Relaxed structures from a DFT study of these cases:
- an O vacancy with added 2 H near the interface of amorphous HfO2 on amorphous In2O3
- an O vacancy near the interface of amorphous HfO2 on amorphous In2O3

They can include metastable forms and reference structures, such as a clean host or a free molecule. Learned potentials proposed many of the starting structures, and made any amorphous part.

A periodic cell (H2Hf40In52O157, charge +4), relaxed in r2SCAN:
251
Lattice="11 0 0 0 11 0 0 0 26.2338" pbc="T T T"
O 10.864 9.496 -0.001
Hf 7.704 8.124 0.25
Hf 5.628 5.435 0.329
O 9.516 7.173 0.312
O 5.79 9.455 0.292
O 10.95 4.561 0.408
O 3.909 6.384 0.488
O 1.017 0.84 0.568
In 1.798 5.654 0.551
In 9.79 0.225 0.682
O 7.685 0.893 0.761
O 2.684 3.668 0.977
O 2.746 9.7 1.107
In 4.212 8.254 1.328
In 5.68 0.335 1.418
In 0.716 2.893 1.395
O 3.743 1.282 1.594
O 6.507 7.115 1.595
O 8.642 9.383 1.658
O 9.857 1.997 1.931
In 10.744 8.323 1.877
O 1.556 7.245 2.022
In 7.875 2.87 2.053
O 5.582 4.572 2.108
In 2.087 0.165 2.459
O 6.069 1.999 2.676
In 4.177 3.063 2.691
O 0.956 4.748 2.879
O 0.182 10.172 3.038
O 8.166 4.701 3.167
O 1.308 1.958 3.296
In 7.476 9.271 3.328
O 5.585 10.196 3.278
In 6.29 6.047 3.447
O 4.297 7.47 3.351
In 10.108 5.374 3.564
In 2.362 6.435 3.732
O 10.05 7.481 3.727
In 10.248 1.493 3.974
O 8.215 2.013 4.116
O 3.49 4.532 4.133
O 7.125 7.64 4.449
O 2.643 10.583 4.515
In 6.301 0.974 4.617
In 1.588 3.603 4.611
O 4.299 2.025 4.665
In 4.221 9.075 4.794
O 10.414 3.486 4.888
In 0.748 9.572 4.993
O 7.874 10.466 4.966
O 2.234 8.06 5.195
In 8.101 3.758 5.288
O 6.293 5.101 5.393
O 1.3 5.611 5.507
In 8.893 7.58 5.587
O 10.71 0.481 5.717
O 9.168 5.558 5.666
In 4.741 3.728 5.828
In 3.181 0.889 6.142
O 6.653 2.482 6.24
O 5.067 10.719 6.17
O 1.829 2.605 6.442
O 10.333 8.892 6.475
O 4.564 7.95 6.623
In 8.975 10.585 6.676
In 10.774 4.834 6.785
In 2.595 6.762 6.897
In 5.943 6.383 7.137
O 7.521 7.942 7.147
O 4.101 5.226 7.22
In 0.328 1.623 7.546
O 4.188 2.346 7.507
O 9.815 3.161 7.685
O 1.88 10.935 7.657
In 5.672 9.411 7.83
In 6.025 1.463 7.952
O 1.466 5.042 8.093
O 7.394 10.817 8.102
O 10.113 0.13 8.418
O 9.769 6.065 8.421
O 1.594 7.75 8.444
In 2.927 3.677 8.497
In 0.417 9.426 8.521
O 7.147 5.228 8.606
In 8.134 7.302 9.057
O 5.91 7.773 9.131
O 4.72 10.968 9.084
In 8.957 4.141 9.315
O 1.537 2.183 9.39
In 0.57 6.232 9.497
In 2.714 0.383 9.629
O 9.607 8.816 9.641
O 6.478 2.334 9.775
In 8.626 10.849 9.991
O 4.027 4.311 10.119
In 6.042 4.39 10.185
O 10.638 4.6 10.501
O 1.352 10.024 10.457
O 9.371 1.794 10.661
O 6.747 10.07 10.934
In 5.567 0.832 10.981
In 0.277 2.693 11.031
O 7.909 4.304 11.231
O 7.893 7.337 11.209
In 5.77 8.097 11.186
O 0.593 7.095 11.372
O 3.573 1.024 11.504
O 3.667 7.578 11.492
O 5.756 5.905 11.742
In 9.739 8.22 11.706
O 1.958 4.338 11.812
In 1.977 8.644 11.847
In 3.704 5.489 11.872
O 9.09 10.224 12.079
In 8.33 2.595 12.361
O 6.75 1.254 12.63
In 0.22 5.352 12.643
O 0.971 1.532 12.713
In 2.871 2.588 12.733
In 7.659 5.802 12.765
O 10.266 3.567 12.949
O 4.643 3.488 13.149
O 5.709 8.948 13.24
O 0.244 8.968 13.232
In 10.61 10.97 13.22
O 9.524 6.705 13.28
In 7.312 10.336 13.274
O 9.287 1.521 13.999
O 2.92 8.766 13.951
H 4.263 10.84 13.97
O 7.357 3.82 14.143
O 3.958 5.864 14.107
O 1.71 3.731 14.329
H 2.258 8.151 14.342
O 0.869 6.316 14.43
O 6.515 6.4 14.505
Hf 0.165 2.563 14.64
Hf 4.824 7.72 14.581
O 3.934 0.233 14.795
Hf 5.392 4.342 14.761
Hf 10.391 7.765 14.917
O 8.798 9.194 14.881
O 0.487 0.461 15.089
O 7.078 0.426 15.21
In 2.088 10.267 15.339
Hf 8.088 2.355 15.527
Hf 2.387 5.401 15.451
O 9.796 3.671 15.674
O 1.03 8.514 15.836
O 3.674 3.833 15.954
O 9.198 6.513 16.135
O 5.832 8.403 16.089
O 6.019 2.705 16.165
O 3.292 7.25 16.199
Hf 5.248 0.866 16.297
Hf 7.162 6.973 16.531
O 9.255 1.067 16.623
O 0.988 2.332 16.606
Hf 8.305 10.262 16.602
O 5.766 5.42 16.661
Hf 9.429 4.786 17.288
O 1.673 5.024 17.277
O 10.249 9.813 17.252
O 8.054 3.332 17.441
Hf 0.127 0.699 17.513
O 1.894 10.31 17.492
O 6.327 10.765 17.497
O 3.773 1.162 17.556
Hf 2.598 3.114 17.629
Hf 2.159 8.14 17.585
O 7.973 8.469 17.688
Hf 6.286 4.105 18.02
O 0.401 7.316 18.137
O 7.685 5.726 18.247
O 4.462 3.434 18.535
O 10.592 4.394 18.798
Hf 9.929 8.65 18.937
O 8.438 10.447 18.897
O 1.555 1.551 18.957
O 10.122 1.524 19.102
O 2.925 6.561 19.192
O 3.164 9.067 19.169
Hf 6.588 9.662 19.163
O 5.848 7.816 19.296
Hf 3.024 0.121 19.369
Hf 1.091 5.752 19.426
O 2.159 3.885 19.583
O 5.011 10.697 19.912
O 8.939 7.312 19.987
O 6.144 4.492 20.082
Hf 0.268 2.869 20.163
Hf 7.119 6.417 20.303
O 10.568 9.953 20.281
Hf 3.978 7.651 20.442
Hf 8.93 0.623 20.501
Hf 4.152 3.582 20.527
O 7.215 1.8 20.633
O 0.43 7.428 20.619
O 3.716 1.646 20.765
O 7.184 10.2 21.098
O 0.289 4.868 21.175
O 1.993 10.702 21.188
O 8.467 5.117 21.265
O 9.607 2.478 21.387
O 5.423 6.717 21.473
Hf 5.667 0.742 21.604
Hf 0.867 9.085 21.757
Hf 7.477 3.496 21.869
O 3.234 4.735 21.881
Hf 9.879 6.53 21.895
O 1.136 2.434 21.965
O 2.765 8.027 21.976
O 7.778 7.539 22.086
O 5.392 2.831 22.159
O 9.311 0.109 22.424
O 10.002 8.517 22.655
O 4.26 10.897 22.74
Hf 2.485 1.03 22.814
Hf 8.046 9.539 22.932
Hf 1.344 4.411 23.003
O 6.439 4.831 23.122
O 0.704 6.447 23.133
Hf 10.232 1.756 23.342
Hf 6.396 6.844 23.422
O 6.778 0.351 23.521
O 8.222 2.832 23.573
Hf 4.432 4.393 23.592
O 6.14 8.867 23.654
O 0.816 0.562 23.811
O 3.001 2.818 23.757
O 1.162 9.019 23.823
O 9.3 6.248 23.935
O 4.501 6.441 23.923
O 10.8 3.626 23.999
Hf 2.585 7.291 23.998
O 2.505 5.196 24.476
Hf 4.999 10.297 24.577
Hf 10.458 7.87 24.722
O 8.566 8.996 24.825
O 3.126 0.447 24.86
O 3.497 8.903 24.933
O 9.343 1.13 25.062
Hf 7.402 1.776 25.134
In 9.39 4.679 25.307
O 6.897 6.547 25.387
O 4.998 3.861 25.463
O 5.464 1.116 25.602
O 1.249 7.307 25.591
Hf 1.753 10.121 25.556
In 3.538 2.255 25.866
O 7.778 3.632 26.219

A periodic cell (H2Hf40In52O157, charge +4), relaxed in r2SCAN:
251
Lattice="11 0 0 0 11 0 0 0 26.2338" pbc="T T T"
O 9.514 7.146 0.275
Hf 7.687 8.122 0.252
O 5.769 9.411 0.298
O 10.975 4.575 0.429
Hf 5.692 5.399 0.357
In 1.835 5.652 0.536
O 3.964 6.352 0.466
O 1.012 0.839 0.563
In 9.78 0.227 0.666
O 7.682 0.897 0.749
O 2.698 3.662 0.978
O 2.728 9.716 1.081
In 4.126 8.223 1.321
In 5.691 0.297 1.425
In 0.734 2.894 1.406
O 3.757 1.265 1.596
O 6.612 7.026 1.599
O 8.649 9.368 1.647
O 9.875 1.989 1.918
In 10.78 8.303 1.865
O 1.639 7.254 2.013
In 7.888 2.846 2.062
O 5.591 4.544 2.137
In 2.1 0.16 2.462
O 6.083 1.968 2.671
In 4.189 3.034 2.716
O 0.996 4.76 2.904
O 0.212 10.149 3.035
O 8.196 4.665 3.168
O 1.339 1.957 3.292
O 4.328 7.447 3.33
O 5.637 10.166 3.29
In 7.532 9.227 3.351
In 6.353 6.009 3.466
In 10.131 5.348 3.584
O 10.097 7.464 3.721
In 2.382 6.402 3.755
In 10.28 1.462 3.965
O 8.246 1.967 4.098
O 3.506 4.5 4.164
O 7.192 7.599 4.477
O 2.687 10.547 4.506
In 6.337 0.937 4.603
O 4.331 1.986 4.671
In 1.594 3.586 4.651
In 4.261 9.036 4.788
O 10.434 3.449 4.863
In 0.795 9.538 4.985
O 7.924 10.434 4.973
O 2.272 8.02 5.216
In 8.161 3.702 5.302
O 6.331 5.063 5.403
O 9.197 5.515 5.648
O 1.324 5.579 5.557
In 8.962 7.54 5.637
O 10.779 0.456 5.703
In 4.773 3.699 5.831
In 3.221 0.841 6.152
O 6.692 2.451 6.21
O 5.119 10.696 6.184
O 1.879 2.548 6.451
O 10.397 8.875 6.474
O 4.622 7.912 6.591
In 9.053 10.569 6.661
In 10.773 4.847 6.868
In 2.631 6.723 6.944
In 5.995 6.344 7.136
O 7.56 7.891 7.188
O 4.164 5.188 7.27
O 4.244 2.315 7.497
In 0.391 1.579 7.564
O 9.813 3.083 7.612
O 1.933 10.881 7.693
In 5.752 9.351 7.813
In 6.065 1.396 7.884
O 1.525 4.964 8.129
O 7.453 10.782 8.06
O 10.038 6.327 8.225
O 10.187 0.083 8.416
In 2.986 3.614 8.512
In 0.462 9.314 8.55
O 7.293 5.156 8.601
O 1.741 7.692 8.57
In 8.299 7.143 9.019
O 5.85 7.673 9.091
O 4.769 10.959 9.065
O 1.598 2.141 9.428
In 8.826 3.608 9.377
O 6.681 2.351 9.649
In 0.641 6.111 9.578
O 9.617 8.818 9.643
In 2.745 0.32 9.674
In 8.689 10.819 9.947
In 6.061 4.429 10.138
O 4.076 4.114 10.196
O 10.435 4.547 10.354
O 1.393 9.962 10.521
O 9.445 1.823 10.631
O 6.835 10.046 10.843
In 5.667 0.808 10.884
In 0.459 2.866 11.082
O 7.927 7.242 11.133
In 5.841 8.038 11.1
O 7.836 4.233 11.297
O 0.502 7.145 11.379
O 3.694 0.845 11.553
O 1.758 4.646 11.613
O 5.724 5.876 11.735
In 9.697 8.243 11.705
O 3.732 7.517 11.919
In 1.984 8.571 11.922
In 3.687 5.286 11.95
O 9.152 10.265 12.063
In 8.382 2.568 12.377
O 6.778 1.247 12.568
O 1.045 1.556 12.731
In 0.123 5.455 12.696
In 7.658 5.778 12.739
O 10.283 3.6 12.938
O 5.965 8.828 13.096
In 3.103 2.054 13.161
O 4.521 3.522 13.182
In 10.692 10.988 13.175
O 9.466 6.802 13.33
O 0.282 8.972 13.304
In 7.376 10.37 13.268
H 3.788 9.972 13.502
O 3.254 9.258 13.893
O 9.297 1.532 14.006
O 7.305 3.799 14.17
O 3.883 5.872 14.191
O 1.712 3.712 14.251
Hf 4.838 7.724 14.282
O 6.481 6.323 14.457
Hf 0.141 2.572 14.636
O 0.721 6.285 14.559
O 3.7 0.728 14.81
Hf 5.357 4.366 14.793
O 8.72 9.255 14.832
Hf 10.428 7.882 14.979
O 0.453 0.464 15.091
O 7.008 0.519 15.194
Hf 2.28 5.303 15.417
In 2.143 10.366 15.369
Hf 8.049 2.394 15.542
O 9.781 3.702 15.669
O 1.213 8.525 15.822
O 5.713 8.363 15.899
O 3.618 3.805 15.971
O 9.154 6.59 16.138
Hf 5.114 0.963 16.242
O 5.974 2.773 16.203
O 3.326 7.149 16.405
Hf 7.096 7.011 16.454
Hf 8.198 10.307 16.546
O 9.197 1.077 16.629
O 0.947 2.332 16.6
O 5.646 5.498 16.679
H 4.074 6.737 16.878
O 10.182 9.755 17.108
Hf 9.402 4.849 17.265
O 1.603 5.003 17.27
O 8.023 3.396 17.427
O 6.177 10.717 17.405
Hf 0.068 0.708 17.491
O 1.811 10.369 17.543
O 7.841 8.513 17.624
O 3.757 1.218 17.66
Hf 2.547 3.116 17.673
Hf 2.05 8.225 17.663
Hf 6.245 4.157 18.023
O 0.324 7.361 18.139
O 7.618 5.783 18.2
O 4.402 3.543 18.547
O 10.526 4.439 18.806
O 8.378 10.478 18.828
Hf 9.802 8.697 18.857
O 1.493 1.599 18.962
O 10.071 1.544 19.087
Hf 6.502 9.711 19.113
O 2.865 6.612 19.171
O 3.09 9.119 19.216
O 5.776 7.862 19.269
Hf 2.969 0.178 19.401
Hf 1.04 5.767 19.441
O 2.105 3.919 19.607
O 8.908 7.333 19.946
O 4.96 10.731 19.927
O 6.129 4.518 20.076
Hf 0.208 2.895 20.169
O 10.528 9.945 20.194
Hf 7.087 6.455 20.282
Hf 3.933 7.676 20.447
Hf 8.872 0.646 20.475
Hf 4.119 3.616 20.545
O 7.169 1.827 20.606
O 0.426 7.403 20.647
O 3.656 1.688 20.784
O 7.167 10.229 21.061
O 0.242 4.875 21.191
O 8.429 5.148 21.238
O 1.918 10.747 21.205
O 9.546 2.502 21.372
O 5.393 6.745 21.445
Hf 5.642 0.762 21.615
Hf 0.82 9.1 21.733
Hf 7.446 3.522 21.854
O 3.2 4.767 21.885
Hf 9.847 6.539 21.892
O 1.072 2.451 21.978
O 2.725 8.061 21.973
O 7.747 7.561 22.061
O 5.365 2.852 22.154
O 9.305 0.12 22.383
O 9.973 8.532 22.626
O 4.224 10.917 22.738
Hf 2.446 1.055 22.827
Hf 8.024 9.559 22.914
Hf 1.307 4.421 23.022
O 6.404 4.857 23.102
O 0.67 6.454 23.155
Hf 10.192 1.783 23.334
Hf 6.366 6.865 23.409
O 6.755 0.368 23.496
O 8.177 2.831 23.553
Hf 4.403 4.42 23.606
O 6.113 8.892 23.622
O 0.781 0.598 23.838
O 2.966 2.846 23.755
O 1.124 9.042 23.805
O 9.267 6.261 23.914
O 4.464 6.472 23.877
O 10.753 3.651 24.013
Hf 2.555 7.313 23.986
O 2.487 5.213 24.488
Hf 4.973 10.298 24.57
Hf 10.442 7.88 24.706
O 8.546 8.995 24.802
O 3.109 0.468 24.854
O 3.467 8.92 24.917
O 9.308 1.135 25.045
Hf 7.379 1.802 25.134
O 5.015 3.85 25.449
In 9.395 4.754 25.364
O 6.87 6.566 25.363
Hf 1.721 10.149 25.543
O 5.46 1.095 25.605
O 1.242 7.327 25.595
In 3.549 2.254 25.876
O 7.764 3.67 26.228
O 10.844 9.493 26.227

A periodic cell (H2Hf40In52O157, charge +4), relaxed in r2SCAN:
251
Lattice="11 0 0 0 11 0 0 0 26.2338" pbc="T T T"
O 7.734 3.686 0.001
O 9.505 7.162 0.282
Hf 7.674 8.124 0.251
O 5.746 9.405 0.305
O 10.947 4.575 0.434
Hf 5.712 5.384 0.35
In 1.827 5.634 0.515
O 3.97 6.325 0.467
O 0.987 0.848 0.558
In 9.753 0.232 0.669
O 7.66 0.911 0.748
O 2.678 3.652 0.97
O 2.7 9.731 1.072
In 4.07 8.213 1.283
In 5.673 0.296 1.427
In 0.709 2.889 1.398
O 3.743 1.269 1.598
O 6.63 6.997 1.585
O 8.634 9.392 1.633
In 10.789 8.305 1.846
O 9.849 1.988 1.935
O 1.658 7.256 1.983
In 7.866 2.861 2.072
O 5.61 4.526 2.133
In 2.083 0.164 2.462
O 6.08 1.956 2.684
In 4.196 3.033 2.706
O 0.995 4.758 2.886
O 0.211 10.136 3.037
O 8.193 4.678 3.181
O 1.308 1.954 3.289
O 4.337 7.456 3.305
In 7.516 9.266 3.331
O 5.624 10.188 3.3
In 6.321 6.029 3.454
In 10.133 5.345 3.561
In 2.398 6.405 3.72
O 10.089 7.454 3.679
In 10.257 1.478 3.987
O 8.232 2.006 4.128
O 3.518 4.51 4.135
O 7.16 7.632 4.445
O 2.681 10.569 4.51
In 6.339 0.953 4.631
In 1.614 3.585 4.621
O 4.329 2.007 4.675
In 4.27 9.053 4.771
O 10.441 3.473 4.882
In 0.801 9.551 4.991
O 7.948 10.452 4.96
O 2.288 8.032 5.173
In 8.141 3.75 5.31
O 6.335 5.088 5.393
O 1.34 5.592 5.514
In 8.943 7.574 5.556
O 10.766 0.465 5.719
O 9.217 5.554 5.67
In 4.782 3.708 5.829
In 3.229 0.862 6.154
O 6.687 2.477 6.245
O 5.12 10.705 6.162
O 1.875 2.572 6.437
O 10.394 8.855 6.459
O 4.63 7.934 6.594
In 9.051 10.55 6.677
In 10.82 4.828 6.804
In 2.657 6.732 6.881
In 5.996 6.362 7.142
O 7.588 7.931 7.145
O 4.156 5.207 7.208
O 4.238 2.324 7.515
In 0.389 1.603 7.568
O 9.873 3.134 7.678
O 1.944 10.905 7.682
In 5.744 9.397 7.808
In 6.081 1.45 7.956
O 1.527 5.011 8.104
O 7.466 10.815 8.075
O 10.198 0.088 8.426
O 9.883 6.008 8.441
O 1.689 7.715 8.443
In 2.983 3.648 8.509
O 7.247 5.204 8.583
In 0.526 9.397 8.562
In 8.26 7.241 9.005
O 5.925 7.725 9.087
O 4.786 10.942 9.07
O 1.604 2.151 9.395
In 9.073 4.051 9.37
In 0.677 6.217 9.53
O 9.716 8.774 9.625
In 2.785 0.353 9.66
O 6.531 2.33 9.777
In 8.716 10.863 9.973
O 4.093 4.413 10.062
In 6.119 4.396 10.153
O 10.739 4.599 10.548
O 1.519 9.916 10.513
O 9.497 1.848 10.625
O 6.857 10.074 10.855
In 5.631 0.799 10.969
In 0.478 2.706 11.117
O 8.004 7.258 11.129
In 5.936 8.034 11.109
O 7.976 4.288 11.235
O 0.733 7.092 11.422
O 3.651 1.054 11.481
In 9.828 8.196 11.68
O 5.817 5.851 11.76
O 2.001 4.189 11.923
In 3.765 5.276 11.952
O 3.847 7.515 11.972
O 9.193 10.216 12.035
In 2.098 8.649 12.054
In 8.417 2.577 12.336
O 6.83 1.24 12.605
In 0.265 5.333 12.643
O 1.012 1.466 12.811
In 7.714 5.785 12.775
O 10.303 3.549 12.985
In 3.02 2.246 13.107
O 6.073 8.771 13.102
O 4.621 3.532 13.2
O 9.552 6.74 13.278
O 0.283 8.948 13.298
In 7.414 10.354 13.251
In 10.62 10.939 13.298
O 9.264 1.499 14.014
O 3.172 9.082 13.965
O 7.347 3.821 14.149
Hf 4.679 7.792 14.113
O 3.895 5.879 14.187
O 1.695 3.679 14.409
O 0.79 6.267 14.489
O 6.513 6.332 14.507
Hf 0.129 2.53 14.682
O 3.655 0.816 14.807
Hf 5.397 4.412 14.797
O 8.791 9.284 14.832
Hf 10.462 7.798 14.924
O 0.455 0.425 15.182
O 6.996 0.524 15.265
In 2.181 10.323 15.276
Hf 8.034 2.392 15.53
Hf 2.301 5.32 15.454
O 9.767 3.685 15.678
O 5.702 8.385 15.855
O 1.131 8.505 15.864
O 3.646 3.851 16.013
O 9.17 6.548 16.121
Hf 5.047 1.011 16.197
O 5.977 2.803 16.19
Hf 7.15 6.955 16.44
O 3.327 7.17 16.438
H 5.636 9.198 16.428
Hf 8.242 10.32 16.542
O 9.22 1.092 16.618
O 0.928 2.352 16.65
O 5.65 5.529 16.719
H 4.08 6.752 16.898
O 10.173 9.791 17.191
Hf 9.409 4.806 17.277
O 1.578 5.031 17.292
O 5.926 10.482 17.278
O 8.014 3.373 17.444
Hf 0.097 0.694 17.495
O 1.851 10.365 17.52
O 7.822 8.512 17.583
O 3.753 1.265 17.672
Hf 2.544 3.128 17.678
Hf 2.027 8.238 17.663
Hf 6.24 4.157 18.029
O 7.646 5.771 18.189
O 0.302 7.359 18.167
O 4.399 3.558 18.568
O 10.518 4.418 18.828
O 8.256 10.557 18.773
Hf 9.799 8.671 18.871
O 1.488 1.583 18.98
O 10.066 1.525 19.094
Hf 6.445 9.716 19.097
O 2.846 6.606 19.193
O 3.104 9.119 19.223
O 5.766 7.859 19.274
Hf 2.967 0.181 19.387
Hf 1.026 5.762 19.448
O 2.092 3.912 19.613
O 4.962 10.793 19.903
O 8.871 7.335 19.952
O 6.13 4.523 20.083
Hf 0.195 2.88 20.168
O 10.451 9.947 20.208
Hf 7.067 6.455 20.292
Hf 8.844 0.646 20.459
Hf 3.906 7.67 20.459
O 7.146 1.836 20.612
Hf 4.104 3.616 20.555
O 0.391 7.42 20.649
O 3.627 1.692 20.807
O 7.14 10.22 21.057
O 0.231 4.876 21.199
O 8.421 5.15 21.244
O 1.891 10.741 21.192
O 9.523 2.499 21.37
O 5.374 6.75 21.449
Hf 5.63 0.773 21.624
Hf 0.79 9.11 21.74
Hf 7.435 3.527 21.856
O 3.184 4.775 21.889
Hf 9.831 6.538 21.9
O 1.049 2.448 21.984
O 2.695 8.065 21.976
O 7.73 7.555 22.071
O 5.351 2.856 22.164
O 9.275 0.126 22.38
O 9.95 8.534 22.634
O 4.208 10.903 22.729
Hf 2.433 1.054 22.812
Hf 8.005 9.56 22.908
Hf 1.292 4.416 23.02
O 6.386 4.865 23.102
O 0.657 6.454 23.154
Hf 10.174 1.778 23.328
Hf 6.338 6.873 23.41
O 6.736 0.378 23.5
O 8.165 2.846 23.564
Hf 4.387 4.421 23.609
O 6.093 8.899 23.621
O 2.949 2.846 23.748
O 0.765 0.589 23.828
O 1.104 9.04 23.807
O 9.261 6.257 23.922
O 4.437 6.475 23.876
O 10.743 3.644 24.016
Hf 2.529 7.312 23.985
O 2.467 5.209 24.495
Hf 4.951 10.297 24.57
Hf 10.421 7.881 24.71
O 3.092 0.471 24.841
O 8.526 8.997 24.799
O 3.444 8.918 24.926
O 9.288 1.142 25.047
Hf 7.356 1.805 25.133
O 5.007 3.839 25.444
In 9.377 4.736 25.351
O 6.861 6.572 25.352
Hf 1.695 10.164 25.53
O 5.439 1.089 25.607
O 1.22 7.321 25.595
In 3.533 2.253 25.869
O 10.828 9.502 26.222

A periodic cell (H2Hf40In52O157, charge +4), relaxed in r2SCAN:
251
Lattice="11 0 0 0 11 0 0 0 26.2338" pbc="T T T"
O 7.735 3.801 0.018
Hf 7.69 8.175 0.231
Hf 5.797 5.383 0.332
O 9.527 7.234 0.289
O 5.775 9.433 0.291
O 0.044 4.591 0.403
In 1.894 5.677 0.435
O 4.042 6.328 0.429
In 9.752 0.312 0.624
O 0.991 0.844 0.605
O 7.647 1.016 0.722
O 2.73 3.688 0.976
O 2.726 9.696 1.088
In 4.145 8.21 1.267
In 5.695 0.321 1.431
In 0.759 2.92 1.434
O 3.754 1.276 1.603
O 6.687 7 1.562
O 8.619 9.467 1.606
In 10.79 8.311 1.845
O 9.868 2.038 1.931
O 1.641 7.213 1.954
In 7.872 2.872 2.086
O 5.632 4.528 2.115
In 2.102 0.155 2.468
O 6.088 1.965 2.711
In 4.213 3.038 2.718
O 0.991 4.715 2.907
O 0.235 10.106 3.035
O 8.208 4.675 3.191
O 1.328 1.94 3.31
O 4.357 7.431 3.276
In 7.537 9.258 3.319
O 5.64 10.177 3.279
In 6.343 6.016 3.446
In 10.149 5.338 3.595
In 2.405 6.377 3.688
O 10.065 7.449 3.664
In 10.271 1.474 3.982
O 8.244 1.986 4.13
O 3.527 4.502 4.142
O 7.152 7.631 4.436
O 2.703 10.541 4.501
In 6.349 0.931 4.641
In 1.627 3.569 4.647
O 4.336 1.99 4.683
In 4.287 9.021 4.754
O 10.444 3.451 4.906
In 0.821 9.528 4.987
O 7.953 10.428 4.962
O 2.303 7.998 5.139
In 8.15 3.724 5.329
O 6.346 5.059 5.387
O 1.321 5.577 5.503
In 8.937 7.563 5.548
O 10.781 0.442 5.705
O 9.22 5.543 5.674
In 4.799 3.676 5.844
In 3.245 0.828 6.151
O 5.134 10.67 6.151
O 6.7 2.443 6.263
O 1.896 2.538 6.445
O 10.404 8.832 6.443
O 4.638 7.897 6.57
In 9.07 10.533 6.668
In 10.811 4.789 6.812
In 2.664 6.69 6.852
In 5.995 6.323 7.147
O 7.591 7.888 7.141
O 4.16 5.17 7.206
O 4.252 2.28 7.526
In 0.403 1.57 7.565
O 9.866 3.081 7.671
O 1.961 10.862 7.657
In 5.755 9.359 7.789
In 6.091 1.41 7.979
O 1.536 4.945 8.079
O 7.481 10.779 8.07
O 10.219 0.051 8.415
O 1.684 7.65 8.409
In 2.982 3.589 8.52
O 9.892 5.931 8.461
In 0.542 9.346 8.53
O 7.255 5.148 8.578
In 8.276 7.175 8.986
O 5.913 7.681 9.058
O 4.808 10.894 9.079
O 1.603 2.089 9.4
In 9.093 3.953 9.405
In 0.702 6.139 9.517
In 2.803 0.305 9.647
O 9.728 8.72 9.574
O 6.529 2.269 9.815
In 8.735 10.834 9.948
In 6.129 4.345 10.147
O 4.102 4.367 10.053
O 10.78 4.506 10.544
O 1.546 9.848 10.452
O 9.458 1.833 10.611
O 6.871 10.04 10.865
In 5.623 0.757 11.013
In 0.473 2.598 11.149
O 8.009 7.231 11.1
In 5.925 7.963 11.074
O 7.975 4.224 11.258
O 0.766 7.003 11.396
O 3.641 1.005 11.494
In 9.872 8.145 11.614
O 5.822 5.802 11.736
O 2.028 4.081 11.928
O 3.848 7.447 11.927
In 3.777 5.2 11.957
In 2.103 8.596 12.005
O 9.263 10.191 11.968
In 8.401 2.515 12.388
In 0.294 5.24 12.625
O 6.814 1.143 12.698
In 7.71 5.748 12.752
O 0.999 1.38 12.855
O 10.307 3.471 12.99
In 3.009 2.207 13.134
O 6.118 8.67 13.072
In 7.463 10.231 13.119
O 4.628 3.489 13.206
O 9.567 6.661 13.197
O 0.295 8.871 13.207
In 10.579 10.836 13.415
O 3.165 9.043 13.892
O 9.238 1.452 14.056
Hf 4.665 7.736 14.058
O 7.348 3.734 14.183
O 3.895 5.832 14.204
O 1.669 3.647 14.418
O 0.815 6.221 14.459
O 6.516 6.27 14.476
Hf 0.112 2.481 14.724
O 8.98 9.401 14.73
Hf 5.408 4.343 14.828
Hf 10.449 7.705 14.825
O 3.718 0.807 14.85
O 0.517 0.381 15.227
In 2.259 10.292 15.232
Hf 2.308 5.284 15.464
O 7.034 0.522 15.592
Hf 8.043 2.402 15.624
O 9.797 3.732 15.684
O 5.56 8.314 15.795
O 0.981 8.549 15.817
O 3.646 3.813 16.005
O 9.106 6.587 16.033
Hf 5.039 0.934 16.318
O 5.995 2.796 16.285
Hf 7.074 6.966 16.401
O 3.173 7.217 16.438
H 5.436 9.112 16.428
Hf 8.463 10.368 16.523
O 9.437 1.165 16.58
O 1.007 2.356 16.665
O 5.665 5.488 16.699
H 3.928 6.89 16.959
Hf 9.456 4.886 17.261
O 1.613 5.015 17.319
O 7.667 8.673 17.291
O 5.388 10.251 17.367
O 2.041 10.364 17.407
Hf 0.206 0.71 17.518
O 8.083 3.424 17.482
O 10.264 9.806 17.481
Hf 1.811 8.256 17.628
Hf 2.609 3.119 17.689
O 3.761 1.335 17.786
Hf 6.296 4.206 18.048
O 0.146 7.168 18.058
O 7.711 5.846 18.185
O 4.433 3.675 18.557
O 7.953 10.867 18.58
O 10.545 4.394 18.822
O 1.492 1.535 19.043
O 5.58 7.65 18.971
Hf 9.844 8.564 19.034
Hf 6.458 9.532 18.985
O 10.086 1.517 19.088
O 2.752 6.814 19.117
Hf 2.911 0.113 19.39
Hf 1.068 5.731 19.398
O 2.119 9.164 19.534
O 2.126 3.882 19.621
O 8.056 8.175 19.7
O 4.633 9.999 20.048
O 6.112 4.59 20.123
Hf 0.188 2.884 20.167
Hf 8.743 0.705 20.35
Hf 6.949 6.595 20.306
Hf 3.885 8.017 20.317
O 10.316 9.985 20.27
Hf 4.162 3.576 20.532
O 10.967 7.412 20.493
O 3.895 1.573 20.603
O 7.064 1.916 20.574
O 7.06 10.317 21.002
O 8.477 5.278 21.067
O 0.291 4.888 21.2
O 9.467 2.576 21.313
O 1.828 10.893 21.319
O 5.338 7.131 21.412
Hf 0.841 9.152 21.617
Hf 5.637 0.752 21.662
Hf 7.447 3.622 21.751
O 3.216 4.722 21.875
O 2.626 8.024 21.906
O 1.042 2.466 22.002
Hf 9.865 6.462 22.054
O 7.821 7.513 22.096
O 5.354 2.89 22.203
O 9.204 0.216 22.328
O 9.996 8.552 22.642
Hf 8.064 9.59 22.837
O 4.164 10.991 22.775
Hf 2.34 1.067 22.942
O 6.379 5.022 22.91
Hf 1.337 4.412 23.008
O 0.71 6.478 23.098
Hf 10.106 1.847 23.3
Hf 6.288 6.996 23.389
O 6.697 0.492 23.48
O 8.107 2.958 23.516
Hf 4.425 4.45 23.56
O 6.134 9.014 23.56
O 1.152 9.142 23.732
O 2.947 2.881 23.781
O 4.42 6.507 23.806
O 0.678 0.696 23.946
Hf 2.539 7.366 23.914
O 10.705 3.726 23.953
O 9.336 6.305 24.023
O 2.483 5.256 24.485
Hf 4.954 10.35 24.566
Hf 10.444 8 24.708
O 8.528 9.068 24.761
O 3.065 0.486 24.913
O 3.488 8.939 24.892
O 9.226 1.257 25.026
Hf 7.3 1.926 25.101
O 6.847 6.648 25.304
O 5.11 3.844 25.375
In 9.432 4.771 25.409
O 5.427 1.122 25.616
O 1.256 7.432 25.554
Hf 1.716 10.137 25.573
In 3.563 2.295 25.877
O 10.813 9.557 26.203
